Relaxed point defects in FeCoB8 (P2/m)

Each is one defect in a periodic cell, named by the atoms that it adds and removes. Nearby atoms may have rearranged, and its site needn't be the most stable one. Unless it was free, the lattice is the bulk crystal's, which may come from another functional.

Cu in place of one Fe atom (B64Co8CuFe7, net moment 11.5 μB), relaxed in r2SCAN:
80
Lattice="-4.5549 5.9437 -5.2614 -4.5549 -5.9437 -5.2614 -9.1649 0 0" pbc="T T T"
B -12.562 0.002 -8.889
B -7.94 0.002 -8.909
B -14.368 0.002 -8.539
B -9.819 0.002 -8.511
Co -15.976 -1.485 -7.884
Co -11.421 -1.471 -7.891
Co -15.976 1.489 -7.884
Co -11.422 1.475 -7.892
B -8.468 0.002 -7.259
B -13.034 -2.973 -7.24
B -8.466 -2.959 -7.243
B -13.025 0.002 -7.235
B -13.034 2.977 -7.24
B -8.466 2.962 -7.243
B -14.864 -2.973 -6.895
B -10.28 -2.965 -6.895
B -14.855 0.002 -6.895
B -10.276 0.002 -6.878
B -14.864 2.976 -6.895
B -10.28 2.969 -6.895
B -12.541 -4.437 -6.268
B -8.01 -4.432 -6.271
B -12.572 -1.487 -6.262
B -7.993 -1.477 -6.276
B -12.572 1.49 -6.262
B -7.993 1.48 -6.276
B -12.541 4.441 -6.269
B -8.01 4.435 -6.271
B -10.706 -4.452 -5.881
B -6.197 -4.438 -5.908
B -10.719 -1.486 -5.886
B -6.131 -1.485 -5.895
B -10.719 1.489 -5.886
B -6.131 1.489 -5.894
B -6.196 4.441 -5.908
B -10.706 4.456 -5.881
Cu -13.715 -5.941 -5.26
Fe -9.134 -5.943 -5.26
Fe -13.717 -2.979 -5.26
Fe -9.134 -2.955 -5.26
Fe -13.717 0.002 -5.26
Fe -9.134 0.002 -5.26
Fe -13.717 2.982 -5.26
Fe -9.134 2.958 -5.26
B -7.562 -4.452 -4.639
B -12.072 -4.438 -4.612
B -12.137 -1.485 -4.626
B -7.55 -1.486 -4.635
B -12.138 1.489 -4.626
B -7.549 1.489 -4.635
B -12.072 4.441 -4.613
B -7.562 4.456 -4.639
B -5.727 -4.438 -4.252
B -5.696 -1.487 -4.259
B -5.696 1.491 -4.258
B -5.727 4.442 -4.252
B -10.258 -4.433 -4.25
B -10.275 -1.477 -4.244
B -10.275 1.48 -4.244
B -10.258 4.435 -4.25
B -7.989 -2.966 -3.626
B -3.405 -2.972 -3.625
B -7.992 0.002 -3.642
B -3.414 0.002 -3.625
B -7.988 2.969 -3.626
B -3.405 2.976 -3.625
B -9.803 -2.959 -3.277
B -5.235 -2.973 -3.28
B -9.801 0.002 -3.261
B -5.243 0.002 -3.286
B -9.803 2.962 -3.277
B -5.235 2.977 -3.281
Co -6.847 -1.472 -2.629
Co -2.292 -1.484 -2.637
Co -6.847 1.475 -2.629
Co -2.293 1.488 -2.637
B -8.45 0.002 -2.009
B -3.9 0.002 -1.981
B -10.327 0.002 -1.61
B -5.707 0.002 -1.632

Cu in place of one Co atom (B64Co7CuFe8, net moment 10.8 μB), relaxed in r2SCAN:
80
Lattice="-4.5549 5.9437 -5.2614 -4.5549 -5.9437 -5.2614 -9.1649 0 0" pbc="T T T"
B -12.534 -0.014 -8.89
B -7.994 -0.018 -8.889
B -14.322 -0.01 -8.547
B -9.803 0 -8.534
Co -15.994 -1.482 -7.891
Co -11.411 -1.499 -7.891
Cu -15.994 1.488 -7.891
Co -11.412 1.487 -7.891
B -13.034 -2.968 -7.246
B -8.454 -2.97 -7.241
B -13.02 0 -7.248
B -8.501 -0.009 -7.235
B -13.02 2.975 -7.248
B -8.501 2.985 -7.234
B -14.857 -2.969 -6.898
B -10.275 -2.976 -6.889
B -14.829 -0.018 -6.893
B -10.29 -0.014 -6.892
B -14.829 2.994 -6.893
B -10.29 2.989 -6.892
B -12.575 -4.456 -6.273
B -7.99 -4.456 -6.268
B -12.572 -1.487 -6.263
B -7.998 -1.482 -6.269
B -12.563 1.488 -6.265
B -8.02 1.488 -6.281
B -12.572 4.463 -6.263
B -7.998 4.458 -6.269
B -10.727 -4.456 -5.88
B -6.133 -4.456 -5.899
B -10.723 -1.492 -5.89
B -6.135 -1.481 -5.898
B -10.721 1.488 -5.889
B -6.124 1.488 -5.875
B -10.723 4.468 -5.89
B -6.135 4.456 -5.898
Fe -4.556 -5.936 -5.261
Fe -9.118 -2.966 -5.265
Fe -4.556 -2.976 -5.261
Fe -13.712 0.008 -5.26
Fe -9.15 -0.002 -5.255
Fe -13.712 2.967 -5.26
Fe -9.151 2.978 -5.255
B -12.145 -4.456 -4.645
B -7.548 -4.456 -4.632
B -12.133 -1.487 -4.622
B -7.546 -1.476 -4.631
B -12.136 1.488 -4.622
B -7.542 1.488 -4.641
B -12.134 4.462 -4.622
B -7.546 4.451 -4.631
B -5.705 -4.456 -4.256
B -10.27 -1.486 -4.252
B -5.696 -1.481 -4.257
B -10.279 1.488 -4.253
B -10.27 4.461 -4.252
B -5.696 4.456 -4.257
B -10.248 -4.456 -4.24
B -5.694 1.488 -4.247
B -7.979 -2.955 -3.629
B -3.439 -2.95 -3.627
B -7.993 0.008 -3.632
B -3.411 0.001 -3.623
B -7.993 2.967 -3.632
B -3.411 2.975 -3.623
B -9.768 -2.959 -3.286
B -5.248 -2.969 -3.273
B -9.814 0.001 -3.279
B -5.234 0 -3.274
B -9.814 2.974 -3.279
B -5.234 2.975 -3.274
Co -11.439 -1.487 -2.63
Co -6.857 -1.47 -2.63
Co -11.439 1.488 -2.63
Co -6.857 1.488 -2.629
B -8.479 0 -1.985
B -3.9 0.001 -1.98
B -10.302 0.001 -1.636
B -5.72 0.008 -1.628
Fe -4.564 -0.002 -0.004

Cu in place of one B atom (B63Co8CuFe8, net moment 10.5 μB), relaxed in r2SCAN:
80
Lattice="-4.5549 5.9437 -5.2614 -4.5549 -5.9437 -5.2614 -9.1649 0 0" pbc="T T T"
Fe -13.702 0.002 -10.514
B -12.571 0.002 -8.88
Cu -7.808 0.002 -8.921
B -9.879 0.002 -8.552
B -14.409 0.002 -8.545
Co -11.43 -1.471 -7.889
Co -11.43 1.475 -7.889
Co -15.892 -1.632 -7.826
Co -15.892 1.635 -7.826
B -13.026 -2.982 -7.246
B -8.437 -2.966 -7.235
B -13.043 0.002 -7.23
B -13.026 2.986 -7.246
B -8.437 2.97 -7.235
B -8.521 0.002 -7.106
B -14.828 -3.016 -6.881
B -10.259 -2.959 -6.908
B -14.876 0.002 -6.899
B -10.275 0.002 -6.898
B -14.828 3.019 -6.881
B -10.259 2.962 -6.908
B -12.592 -4.459 -6.278
B -7.996 -4.459 -6.261
B -12.582 -1.482 -6.267
B -7.971 -1.469 -6.268
B -12.582 1.485 -6.267
B -7.971 1.473 -6.268
B -12.591 4.463 -6.278
B -7.996 4.462 -6.261
B -6.154 -4.461 -5.887
B -10.705 -4.423 -5.917
B -10.722 -1.485 -5.899
B -6.125 -1.482 -5.877
B -10.722 1.488 -5.899
B -6.125 1.486 -5.877
B -10.705 4.427 -5.917
B -6.154 4.464 -5.887
Fe -13.711 -2.956 -5.259
Fe -9.124 -2.952 -5.265
Fe -4.557 0.002 -5.258
Fe -13.711 2.96 -5.259
Fe -9.124 2.956 -5.265
Fe -9.165 0.002 -5.228
B -12.07 -4.289 -4.703
B -12.07 4.292 -4.702
B -7.574 -4.444 -4.622
B -12.135 -1.473 -4.628
B -7.554 -1.482 -4.608
B -12.135 1.476 -4.628
B -7.554 1.486 -4.608
B -7.574 4.447 -4.622
B -5.693 -4.464 -4.251
B -10.306 -4.436 -4.261
B -10.283 -1.484 -4.257
B -5.691 -1.49 -4.254
B -10.283 1.487 -4.257
B -5.691 1.494 -4.253
B -10.306 4.439 -4.261
B -5.693 4.468 -4.251
B -7.993 -2.97 -3.628
B -3.409 -2.955 -3.622
B -8.005 0.002 -3.611
B -3.423 0.002 -3.623
B -7.993 2.973 -3.628
B -3.409 2.958 -3.622
B -9.798 -2.951 -3.28
B -5.225 -2.981 -3.284
B -9.831 0.002 -3.294
B -5.239 0.002 -3.278
B -9.798 2.955 -3.28
B -5.225 2.984 -3.284
Co -6.845 -1.484 -2.635
Co -2.287 -1.478 -2.634
Co -6.845 1.487 -2.635
Co -2.288 1.482 -2.634
B -8.494 0.002 -1.961
B -3.9 0.002 -1.973
B -10.337 0.002 -1.673
B -5.726 0.002 -1.628
Fe -0.139 0.002 -0.091
